Relaxed structures: Ti6Ga2N

In Ti6Ga2N, one Ga atom in 8 was replaced by Si or Hg. All runs used one cell of 36 atoms, in which the atoms and the lattice relaxed.

Ti6Ga2N (P4/mmm), relaxed in r2SCAN+SOC:
{"group": "P4/mmm", "cell": {"a": 4.077, "c": 8.008}, "sites": [["Ga", "2h", 0.5, 0.5, 0.2533], ["N", "1a", 0, 0, 0], ["Ti", "2e", 0, 0.5, 0.5], ["Ti", "2f", 0, 0.5, 0], ["Ti", "2g", 0, 0, 0.2619]]}

Ti6Ga2N (P4/mmm), relaxed in HISS:
{"group": "P4/mmm", "cell": {"a": 4.04, "c": 8.047}, "sites": [["Ga", "2h", 0.5, 0.5, 0.2517], ["N", "1a", 0, 0, 0], ["Ti", "2e", 0, 0.5, 0.5], ["Ti", "2f", 0, 0.5, 0], ["Ti", "2g", 0, 0, 0.2612]]}

Ti6Ga2N (P4/mmm), relaxed in HSE06:
{"group": "P4/mmm", "cell": {"a": 4.06, "c": 8.03}, "sites": [["Ga", "2h", 0.5, 0.5, 0.2525], ["N", "1a", 0, 0, 0], ["Ti", "2e", 0, 0.5, 0.5], ["Ti", "2f", 0, 0.5, 0], ["Ti", "2g", 0, 0, 0.2611]]}

Si substituting for Ga in Ti6Ga2N (P4/mmm), 1 in 8, relaxed in r2SCAN:
{"group": "I4mm", "cell": {"a": 8.178, "c": 15.845}, "sites": [["Ga", "2a", 0, 0, 0.1213], ["Ga", "2a", 0, 0, 0.6273], ["Ga", "2a", 0, 0, 0.8741], ["Ga", "4b", 0, 0.5, 0.1217], ["Ga", "4b", 0, 0.5, 0.3776], ["N", "8c", 0.2481, 0.2481, 0.7496], ["Si", "2a", 0, 0, 0.3796], ["Ti", "8c", 0.2383, 0.2383, 0.3812], ["Ti", "8c", 0.2427, 0.2427, 0.1185], ["Ti", "8d", 0, 0.2382, 0.5026], ["Ti", "8d", 0, 0.244, 0.2513], ["Ti", "8d", 0, 0.2441, 0.9955], ["Ti", "8d", 0, 0.2547, 0.7511]]}

Si substituting for Ga in Ti6Ga2N (P4/mmm), 1 in 8, relaxed in PBEsol:
{"group": "I4mm", "cell": {"a": 8.114, "c": 15.721}, "sites": [["Ga", "2a", 0, 0, 0.1221], ["Ga", "2a", 0, 0, 0.6275], ["Ga", "2a", 0, 0, 0.8741], ["Ga", "4b", 0, 0.5, 0.1223], ["Ga", "4b", 0, 0.5, 0.3774], ["N", "8c", 0.2486, 0.2486, 0.7497], ["Si", "2a", 0, 0, 0.3786], ["Ti", "8c", 0.2414, 0.2414, 0.3814], ["Ti", "8c", 0.2453, 0.2453, 0.1185], ["Ti", "8d", 0, 0.2394, 0.5013], ["Ti", "8d", 0, 0.2445, 0.2512], ["Ti", "8d", 0, 0.2454, 0.9966], ["Ti", "8d", 0, 0.2544, 0.7509]]}

Si substituting for Ga in Ti6Ga2N (P4/mmm), 1 in 8, relaxed in HISS:
{"group": "I4mm", "cell": {"a": 8.162, "c": 15.671}, "sites": [["Ga", "2a", 0, 0, 0.1199], ["Ga", "2a", 0, 0, 0.6278], ["Ga", "2a", 0, 0, 0.8735], ["Ga", "4b", 0, 0.5, 0.1218], ["Ga", "4b", 0, 0.5, 0.377], ["N", "8c", 0.2469, 0.2469, 0.7493], ["Si", "2a", 0, 0, 0.3813], ["Ti", "8c", 0.2327, 0.2327, 0.3807], ["Ti", "8c", 0.2367, 0.2367, 0.1187], ["Ti", "8d", 0, 0.2358, 0.5058], ["Ti", "8d", 0, 0.2402, 0.993], ["Ti", "8d", 0, 0.2425, 0.2513], ["Ti", "8d", 0, 0.2542, 0.7512]]}

Si substituting for Ga in Ti6Ga2N (P4/mmm), 1 in 8, relaxed in HSE06:
{"group": "I4mm", "cell": {"a": 8.188, "c": 15.724}, "sites": [["Ga", "2a", 0, 0, 0.1204], ["Ga", "2a", 0, 0, 0.6286], ["Ga", "2a", 0, 0, 0.8726], ["Ga", "4b", 0, 0.5, 0.1212], ["Ga", "4b", 0, 0.5, 0.3776], ["N", "8c", 0.2476, 0.2476, 0.7494], ["Si", "2a", 0, 0, 0.381], ["Ti", "8c", 0.234, 0.234, 0.381], ["Ti", "8c", 0.2381, 0.2381, 0.1184], ["Ti", "8d", 0, 0.2342, 0.505], ["Ti", "8d", 0, 0.239, 0.9936], ["Ti", "8d", 0, 0.2432, 0.2513], ["Ti", "8d", 0, 0.255, 0.7512]]}

Hg substituting for Ga in Ti6Ga2N (P4/mmm), 1 in 8, relaxed in r2SCAN:
{"group": "I4mm", "cell": {"a": 8.18, "c": 16.019}, "sites": [["Ga", "2a", 0, 0, 0.1242], ["Ga", "2a", 0, 0, 0.6204], ["Ga", "2a", 0, 0, 0.8785], ["Ga", "4b", 0, 0.5, 0.1249], ["Ga", "4b", 0, 0.5, 0.3754], ["Hg", "2a", 0, 0, 0.3754], ["N", "8c", 0.2488, 0.2488, 0.2501], ["Ti", "8c", 0.2427, 0.2427, 0.8809], ["Ti", "8c", 0.2465, 0.2465, 0.6186], ["Ti", "8d", 0, 0.2459, 0.7491], ["Ti", "8d", 0, 0.2559, 0.2488], ["Ti", "8d", 0, 0.2588, 0.002], ["Ti", "8d", 0, 0.2618, 0.5007]]}

Hg substituting for Ga in Ti6Ga2N (P4/mmm), 1 in 8, relaxed in PBEsol:
{"group": "I4mm", "cell": {"a": 8.129, "c": 15.832}, "sites": [["Ga", "2a", 0, 0, 0.1244], ["Ga", "2a", 0, 0, 0.6203], ["Ga", "2a", 0, 0, 0.8784], ["Ga", "4b", 0, 0.5, 0.1255], ["Ga", "4b", 0, 0.5, 0.3747], ["Hg", "2a", 0, 0, 0.3757], ["N", "8c", 0.249, 0.249, 0.2501], ["Ti", "8c", 0.2434, 0.2434, 0.8811], ["Ti", "8c", 0.2466, 0.2466, 0.6186], ["Ti", "8d", 0, 0.2458, 0.7491], ["Ti", "8d", 0, 0.2556, 0.2488], ["Ti", "8d", 0, 0.2586, 0.0018], ["Ti", "8d", 0, 0.2625, 0.5008]]}

Hg substituting for Ga in Ti6Ga2N (P4/mmm), 1 in 8, relaxed in r2SCAN+SOC:
{"group": "I4mm", "cell": {"a": 8.18, "c": 16.016}, "sites": [["Ga", "2a", 0, 0, 0.124], ["Ga", "2a", 0, 0, 0.6205], ["Ga", "2a", 0, 0, 0.8785], ["Ga", "4b", 0, 0.5, 0.1249], ["Ga", "4b", 0, 0.5, 0.3754], ["Hg", "2a", 0, 0, 0.3755], ["N", "8c", 0.2489, 0.2489, 0.2501], ["Ti", "8c", 0.243, 0.243, 0.8809], ["Ti", "8c", 0.2466, 0.2466, 0.6186], ["Ti", "8d", 0, 0.2461, 0.7492], ["Ti", "8d", 0, 0.2555, 0.2489], ["Ti", "8d", 0, 0.2588, 0.0019], ["Ti", "8d", 0, 0.2615, 0.5007]]}

Hg substituting for Ga in Ti6Ga2N (P4/mmm), 1 in 8, relaxed in HISS:
{"group": "I4mm", "cell": {"a": 8.138, "c": 15.973}, "sites": [["Ga", "2a", 0, 0, 0.1235], ["Ga", "2a", 0, 0, 0.6198], ["Ga", "2a", 0, 0, 0.8794], ["Ga", "4b", 0, 0.5, 0.1249], ["Ga", "4b", 0, 0.5, 0.3754], ["Hg", "2a", 0, 0, 0.3761], ["N", "8c", 0.2483, 0.2483, 0.2498], ["Ti", "8c", 0.2411, 0.2411, 0.8808], ["Ti", "8c", 0.247, 0.247, 0.6184], ["Ti", "8d", 0, 0.2462, 0.7498], ["Ti", "8d", 0, 0.254, 0.2488], ["Ti", "8d", 0, 0.2648, 0.5013], ["Ti", "8d", 0, 0.2649, 0.0012]]}

Hg substituting for Ga in Ti6Ga2N (P4/mmm), 1 in 8, relaxed in HSE06:
{"group": "I4mm", "cell": {"a": 8.156, "c": 16.03}, "sites": [["Ga", "2a", 0, 0, 0.124], ["Ga", "2a", 0, 0, 0.6203], ["Ga", "2a", 0, 0, 0.8789], ["Ga", "4b", 0, 0.5, 0.1251], ["Ga", "4b", 0, 0.5, 0.3751], ["Hg", "2a", 0, 0, 0.3756], ["N", "8c", 0.2486, 0.2486, 0.2499], ["Ti", "8c", 0.2416, 0.2416, 0.8806], ["Ti", "8c", 0.2469, 0.2469, 0.6186], ["Ti", "8d", 0, 0.2462, 0.7496], ["Ti", "8d", 0, 0.255, 0.2489], ["Ti", "8d", 0, 0.2638, 0.0016], ["Ti", "8d", 0, 0.2641, 0.501]]}
